Relaxed structures: Sc3Co2Al4

One point defect at a time was put into Sc3Co2Al4: Co-on-Al antisite (11-fold site); Al-on-Sc antisite. The perfect cell has 27 atoms. Its lattice was held, and the atoms relaxed.

Sc3Co2Al4 (P-6), spin-polarized, relaxed in PBEsol:
{"group": "P-6", "cell": {"a": 7.227, "c": 3.204}, "sites": [["Al", "1f", "2/3", "1/3", 0.5], ["Al", "3k", 0.2585, 0.0054, 0.5], ["Co", "1a", 0, 0, 0], ["Co", "1d", "1/3", "2/3", 0.5], ["Sc", "3j", 0.0348, 0.6208, 0]]}

A neutral Co-on-Al antisite (11-fold site) in Sc3Co2Al4 (P-6), 27-atom cell, spin-polarized, relaxed in PBEsol:
{"group": "P-6", "cell": {"a": 7.227, "c": 9.611}, "sites": [["Al", "2i", "2/3", "1/3", 0.327], ["Al", "3j", 0.2756, 0.0161, 0], ["Al", "6l", 0.2542, 0.0018, 0.3309], ["Co", "1b", 0, 0, 0.5], ["Co", "1c", "1/3", "2/3", 0], ["Co", "1e", "2/3", "1/3", 0], ["Co", "2g", 0, 0, 0.1581], ["Co", "2h", "1/3", "2/3", 0.3301], ["Sc", "3k", 0.035, 0.6168, 0.5], ["Sc", "6l", 0.0249, 0.6156, 0.1607]]}

A neutral Al-on-Sc antisite in Sc3Co2Al4 (P-6), 27-atom cell, spin-polarized, relaxed in PBEsol:
27
Lattice="7.2267 0 0 -3.6133 6.2585 0 0 0 9.6109" pbc="T T T"
Co 7.162 0.007 0
Sc 1.207 2.648 0
Sc -1.991 3.926 0
Al 0.898 5.928 0
Al 3.611 2.056 1.494
Al 1.826 0.051 1.554
Al 6.266 1.587 1.61
Co 0.01 4.22 1.565
Al 2.718 4.642 1.615
Sc 1.26 2.582 3.193
Sc -1.994 3.868 3.19
Sc 0.737 6.05 3.16
Co 3.613 6.254 3.206
Al 1.862 0.013 4.805
Al 6.279 1.579 4.805
Al 3.615 2.077 4.805
Co -0.005 4.175 4.805
Al 2.691 4.645 4.805
Sc 1.26 2.582 6.418
Sc -1.994 3.868 6.421
Co 3.613 6.254 6.405
Sc 0.737 6.05 6.451
Al 6.266 1.587 8.001
Co 0.01 4.22 8.046
Al 2.718 4.642 7.996
Al 1.826 0.051 8.057
Al 3.611 2.056 8.117
